Relaxed structures: Pm-3m HoMg(111) on Fm-3m Ir(111)

1 cell of HoMg(111) on 4 of Ir(111), with [1-10] along [10-1]; the film is strained by +1.8% and +1.8% in the plane and −0.3% along its normal. The learned potential PET-MAD placed the film on the substrate, for up to three pairs of terminations. DFT then relaxed up to 6 Å on each side of the interface, with the rest of the substrate held and the rest of the film rigid, and the same atoms of each slab alone.

The interface (6 Ho, 24 Ir and 6 Mg atoms), relaxed in r2SCAN+rVV10:
36
Lattice="5.4201 0 0 -2.71 4.694 0 0 0 38.4" pbc="T T F"
Ir 1.359 0.781 6.982
Ir 4.069 0.781 6.982
Ir 0.004 3.128 6.982
Ir 2.714 3.128 6.982
Ir 0.003 1.563 9.146
Ir 2.713 1.563 9.146
Ir -1.352 3.91 9.146
Ir 1.358 3.91 9.146
Ir 0 0 11.348
Ir 2.71 0 11.348
Ir -1.355 2.347 11.348
Ir 1.355 2.347 11.348
Ir 1.35 0.785 13.557
Ir 4.056 0.788 13.56
Ir -0.001 3.13 13.579
Ir 2.705 3.132 13.557
Ir -0.002 1.542 15.775
Ir 2.709 1.565 15.78
Ir -1.38 3.926 15.767
Ir 1.373 3.925 15.775
Ir -1.337 2.376 17.936
Ir 1.31 2.373 17.946
Ir -0.016 4.663 17.936
Ir 5.413 0.004 18.885
Ho 2.696 1.571 20.101
Mg -0.012 3.134 20.248
Ho 5.414 0.002 21.603
Mg 2.694 1.571 23.102
Ho -0.004 3.129 23.753
Mg 5.404 0.006 25.034
Ho 2.694 1.571 26.117
Mg -0.013 3.135 27.136
Ho 5.404 0.002 28.305
Mg 2.696 1.564 29.556
Ho -0.015 3.127 30.302
Mg 5.406 0.001 31.339

The strained slab of Pm-3m HoMg(111) alone (6 Ho and 6 Mg atoms), relaxed in r2SCAN+rVV10:
12
Lattice="5.4201 0 0 -2.71 4.694 0 0 0 25.6" pbc="T T F"
Ho 2.733 1.55 7.053
Mg 0.011 3.122 7.96
Ho -2.698 4.683 9.008
Mg 2.722 1.551 10.179
Ho -0.002 3.121 11.201
Mg 2.701 4.688 12.307
Ho 2.701 1.558 13.39
Mg -0.006 3.122 14.409
Ho 2.7 4.684 15.578
Mg 2.703 1.551 16.829
Ho -0.008 3.115 17.575
Mg 2.703 4.682 18.612

The interface (6 Ho, 24 Ir and 6 Mg atoms), relaxed in r2SCAN+rVV10:
36
Lattice="5.4201 0 0 -2.71 4.694 0 0 0 38.4" pbc="T T F"
Ir 1.359 0.781 6.963
Ir 4.069 0.781 6.963
Ir 0.004 3.128 6.963
Ir 2.714 3.128 6.963
Ir 0.003 1.563 9.128
Ir 2.713 1.563 9.128
Ir -1.352 3.91 9.128
Ir 1.358 3.91 9.128
Ir 0 0 11.329
Ir 2.71 0 11.329
Ir -1.355 2.347 11.329
Ir 1.355 2.347 11.329
Ir 1.35 0.783 13.538
Ir 4.061 0.785 13.543
Ir 2.707 3.134 13.538
Ir 0 3.13 13.566
Ir 2.708 1.566 15.715
Ir -0.006 1.546 15.771
Ir -1.375 3.923 15.75
Ir 1.368 3.926 15.771
Ir 2.686 0.015 17.919
Ir 1.351 2.35 17.93
Ir 4.04 2.36 17.919
Ir 5.405 0.009 18.464
Mg -0.008 3.133 20.018
Ho 2.703 1.568 20.254
Mg 5.411 0.005 21.409
Ho -0.004 3.132 23.049
Mg 2.713 1.563 23.849
Ho 5.414 0.004 24.983
Mg -0.006 3.133 26.066
Ho 2.704 1.564 27.162
Mg 5.416 0.002 28.232
Ho -0.001 3.13 29.398
Mg 2.707 1.566 30.435
Ho 2.708 4.691 31.374

The strained slab of Pm-3m HoMg(111) alone (6 Ho and 6 Mg atoms), relaxed in r2SCAN+rVV10:
12
Lattice="5.4201 0 0 -2.71 4.694 0 0 0 25.6" pbc="T T F"
Mg 0.01 3.125 7.018
Ho 2.717 1.562 8.118
Mg -2.699 4.69 8.785
Ho 0.013 3.125 10.052
Mg 2.722 1.562 11.23
Ho -2.698 4.692 12.213
Mg 0.012 3.128 13.296
Ho 2.722 1.559 14.392
Mg -2.697 4.691 15.462
Ho 0.016 3.125 16.628
Mg 2.725 1.561 17.665
Ho -2.695 4.686 18.604
